Relaxed point defects in Cu3Pt2Sn2In3Hf5 (Cm)

Each is one defect in a periodic cell, named by the atoms that it adds and removes. Nearby atoms may have rearranged, and its site needn't be the most stable one. Unless it was free, the lattice is the bulk crystal's, which may come from another functional.

One Cu vacancy (Cu14Hf25In15Pt10Sn10), relaxed in r2SCAN+rVV10:
74
Lattice="7.291 -11.0041 0.0036 -12.5894 11.0041 9.3758 0 -22.0081 0" pbc="T T T"
Cu -0.002 -22.008 0.023
Cu -0.003 -17.611 0.024
Cu 0.004 -13.204 0.021
Cu 0.004 -8.805 0.021
Cu -0.003 -4.397 0.024
In 2.629 -26.408 0.524
In 2.633 -22.008 0.522
In 2.629 -17.608 0.524
In 2.629 -13.199 0.535
In 2.629 -8.809 0.535
Hf 0.704 -24.203 1.405
Hf 0.704 -19.814 1.405
Hf 0.704 -15.407 1.401
Hf 0.838 -11.004 1.44
Hf 0.704 -6.601 1.401
Cu 3.325 -28.617 1.882
Cu 3.331 -24.207 1.882
Cu 3.331 -19.81 1.882
Cu 3.325 -15.399 1.882
Sn -1.373 -17.62 2.275
Sn -1.343 -13.196 2.263
Sn -1.343 -8.812 2.263
Sn -1.373 -4.388 2.275
Sn -1.387 0 2.26
Hf -3.371 -2.073 3.202
Hf -3.371 2.073 3.202
Hf -3.343 -15.407 3.272
Hf -3.334 -11.004 3.277
Hf -3.343 -6.601 3.272
Pt -0.665 -19.808 3.729
Pt -0.661 -15.405 3.729
Pt -0.655 -11.004 3.723
Pt -0.661 -6.603 3.729
Pt -0.665 -2.2 3.729
In -5.213 -17.63 4.23
In -5.229 -13.204 4.24
In -5.229 -8.804 4.24
In -5.213 -4.378 4.23
In -5.222 0 4.24
Hf 0.034 -26.409 5.15
Hf 0.036 -22.008 5.156
Hf 0.034 -17.608 5.15
Hf 0.036 -13.204 5.161
Hf 0.036 -8.804 5.161
Cu -4.635 -19.812 5.637
Cu -4.632 -15.412 5.635
Cu -4.626 -11.004 5.641
Cu -4.632 -6.596 5.635
Cu -4.635 -2.196 5.637
Sn -2.069 -19.809 6.052
Sn -2.058 -15.404 6.072
Sn -2.047 -11.004 6.08
Sn -2.058 -6.604 6.072
Sn -2.069 -2.199 6.052
Hf -4.015 -17.614 7.066
Hf -4.008 -13.207 7.069
Hf -4.008 -8.801 7.069
Hf -4.015 -4.395 7.066
Hf -4.005 0 7.068
Pt -8.623 -11.004 7.482
Pt -8.634 -6.606 7.483
Pt -8.629 -2.193 7.491
Pt -8.629 2.193 7.491
Pt -8.634 6.606 7.483
In -5.92 -19.823 8.011
In -5.911 -15.408 8.002
In -5.896 -11.004 8.027
In -5.911 -6.6 8.002
In -5.92 -2.185 8.011
Hf -7.952 -13.206 8.886
Hf -7.952 -8.802 8.886
Hf -7.96 -4.401 8.893
Hf -7.96 4.401 8.893
Hf -8.028 0 8.993
